Relaxed surfaces of YMoF6 (R-3)

Miller indices refer to the conventional cell with roughly a = 5.8 Å, c = 14.6 Å. A slab's termination, or an adsorbate's site, needn't be the most stable one. Unless it was free, the lattice is the bulk crystal's, which may come from another functional.

A (01-12) slab (36 F, 6 Mo and 6 Y atoms), relaxed in r2SCAN:
48
Lattice="5.8847 0 0 0 11.8901 0 0 0 27.7239" pbc="T T F"
F 0.428 5.895 7.733
F 0.427 11.841 7.73
F 4.481 1.446 9.386
F 4.439 4.463 9.391
F 4.482 7.391 9.389
F 4.438 10.408 9.388
Mo 0.036 5.906 9.612
Mo 0.035 11.851 9.609
Y 3.004 2.934 9.789
Y 3.004 8.879 9.789
F 1.497 1.418 9.865
F 1.454 4.405 9.871
F 1.498 7.363 9.868
F 1.453 10.35 9.868
F 5.545 5.917 11.725
F 5.546 11.862 11.722
F 3.379 2.938 11.857
F 3.379 8.885 11.857
F 1.418 1.639 13.583
F 1.631 4.517 13.592
F 1.417 7.584 13.585
F 1.631 10.462 13.59
Y 0 0 13.86
Mo 2.942 2.973 13.862
Y 0 5.945 13.863
Mo 2.942 8.918 13.862
F 4.254 1.428 14.132
F 4.467 4.306 14.141
F 4.254 7.373 14.134
F 4.467 10.251 14.139
F 2.506 3.007 15.867
F 2.506 8.95 15.867
F 0.339 0.028 15.999
F 0.339 5.973 16.002
F 4.431 1.54 17.853
Y 2.881 3.011 17.935
F 4.387 4.527 17.859
F 4.432 7.485 17.856
Y 2.881 8.956 17.935
F 4.387 10.472 17.856
Mo 5.849 0.039 18.111
Mo 5.849 5.985 18.115
F 1.446 1.482 18.333
F 1.403 4.499 18.338
F 1.446 7.427 18.336
F 1.403 10.444 18.335
F 5.457 0.05 19.991
F 5.458 5.995 19.994

A (02-21) slab (36 F, 6 Mo and 6 Y atoms, net moment 1.8 μB), relaxed in r2SCAN with the first 21 atoms held:
48
Lattice="5.8847 0 0 -2.9424 9.9039 0 0 0 30.0418" pbc="T T F"
Y 2.942 4.515 11.779
F 4.601 3.173 12.18
F -0.288 8.095 12.35
F 1.571 3.087 12.671
Mo 0 1.82 13.034
F 4.314 0.554 13.397
F 3.23 5.45 13.717
F 1.283 0.468 13.887
Y 0 9.03 14.289
F 1.659 7.687 14.691
F -0.288 2.706 14.861
F -1.372 7.602 15.181
Mo 2.942 6.335 15.544
F 1.372 5.068 15.907
F 3.23 0.061 16.228
F 4.226 4.983 16.398
Y 0 3.641 16.799
F 1.659 2.298 17.201
F 2.655 7.221 17.371
F 4.513 2.213 17.692
Mo 2.942 0.946 18.055
F 4.211 0.25 7.944
F 1.38 1.142 8.076
Mo 3.193 1.857 8.771
F 0.343 6.456 8.809
Y -0.003 0.085 9.36
F 5.066 2.155 9.502
F -1.349 8.535 9.654
F 2.539 3.463 9.896
F 1.512 8.563 10.255
Mo 0.007 7.222 10.499
F -1.511 5.951 10.915
F 0.465 0.767 11.331
F 1.335 5.93 11.375
F -1.576 9.585 18.247
F 0.311 4.507 18.799
F 1.229 9.459 18.864
Y 2.982 8.259 19.37
F -1.247 6.802 19.584
F 2.681 1.756 19.94
F 1.581 6.686 20.182
Mo -0.014 5.548 20.568
F 4.317 4.23 20.89
F -2.538 9.458 20.953
F 1.165 4.159 21.586
Y 2.864 2.906 21.691
F -0.421 6.372 22.207
F 3.43 2.158 23.411
